Relaxed point defects in In4Se5S (I-4m2)

Each is one defect in a periodic cell, named by the atoms that it adds and removes. Nearby atoms may have rearranged, and its site needn't be the most stable one. Unless it was free, the lattice is the bulk crystal's, which may come from another functional.

One interstitial Ag atom (AgIn32S8Se40), relaxed in r2SCAN+rVV10 with the lattice free:
81
Lattice="7.9148 7.9142 0.0001 7.9875 -7.9867 0 11.9813 -11.9801 -16.8929" pbc="T T T"
In 12.013 -11.959 -16.879
In 19.964 -12.006 -16.88
In 17.765 -15.954 -15.658
In 14.212 -8.01 -15.658
S 16.009 -14.082 -15.555
S 15.968 -9.883 -15.554
S 23.93 -9.917 -15.552
In 17.707 -8.006 -15.6
In 22.185 -8.045 -15.6
S 15.963 -6.134 -15.553
Se 19.98 -17.757 -15.49
Se 19.985 -14.195 -15.49
Se 19.946 -9.801 -15.501
Se 19.946 -6.25 -15.501
Se 18.171 -15.978 -12.837
In 19.964 -13.822 -12.806
In 19.964 -10.189 -12.818
In 12.013 -10.142 -12.806
Se 13.806 -7.986 -12.837
Se 18.137 -8.03 -12.82
Se 21.755 -8.02 -12.82
In 19.928 -5.861 -12.819
Se 13.994 -11.963 -12.706
Se 17.983 -12.002 -12.706
Se 21.943 -12.002 -12.7
Se 17.949 -4.048 -12.701
In 16.015 -15.944 -11.416
In 15.962 -8.02 -11.415
In 14.033 -11.975 -10.068
In 17.944 -11.989 -10.068
In 13.987 -4.02 -10.059
In 17.917 -4.044 -10.06
Se 12.019 -10.085 -9.978
Se 19.967 -10.119 -9.983
Se 11.971 -5.893 -9.978
Se 19.925 -5.932 -9.983
Se 15.992 -10.078 -9.729
Se 7.998 -5.9 -9.729
Se 15.946 -5.938 -9.747
Se 15.959 -2.126 -9.748
In 11.995 -7.989 -8.463
In 19.946 -8.025 -8.464
Se 14.078 -11.988 -7.199
Se 9.912 -3.99 -7.2
Se 14.046 -4.036 -7.188
Se 17.858 -4.028 -7.188
Se 9.903 -7.962 -6.936
Se 14.087 -8.016 -6.935
In 15.961 -5.995 -6.927
In 8.011 -5.945 -6.875
In 15.944 -2.069 -6.928
In 7.991 -2.046 -6.874
Se 14.052 -0.057 -6.937
Se 9.866 -0.02 -6.937
In 4.036 -3.977 -5.524
In 11.966 -4.014 -5.524
Se 15.933 -1.95 -4.262
Se 7.985 1.873 -4.261
Se 8.02 -5.966 -4.226
Se 7.982 -2.025 -4.225
In 9.877 -7.9 -4.117
Se 12.029 -6.157 -4.061
Se 11.984 -1.87 -4.062
Se 3.973 -1.834 -4.062
In 6.125 -0.091 -4.116
In 9.843 -0.095 -4.118
In 14.074 0.018 -4.118
Se 11.933 1.793 -4.062
Ag 7.965 3.954 -2.543
Se 13.758 -0.057 -1.426
Se 2.207 -0.024 -1.426
Se 5.807 0.019 -1.426
Se 10.16 -0.021 -1.426
S 5.897 -3.978 -1.34
S 10.105 -4.014 -1.34
S 13.798 -4.015 -1.302
S 10.119 3.936 -1.302
In 4.08 -2.185 -1.217
In 11.92 -2.22 -1.216
In 11.997 2.141 -1.214
In 3.935 2.179 -1.216
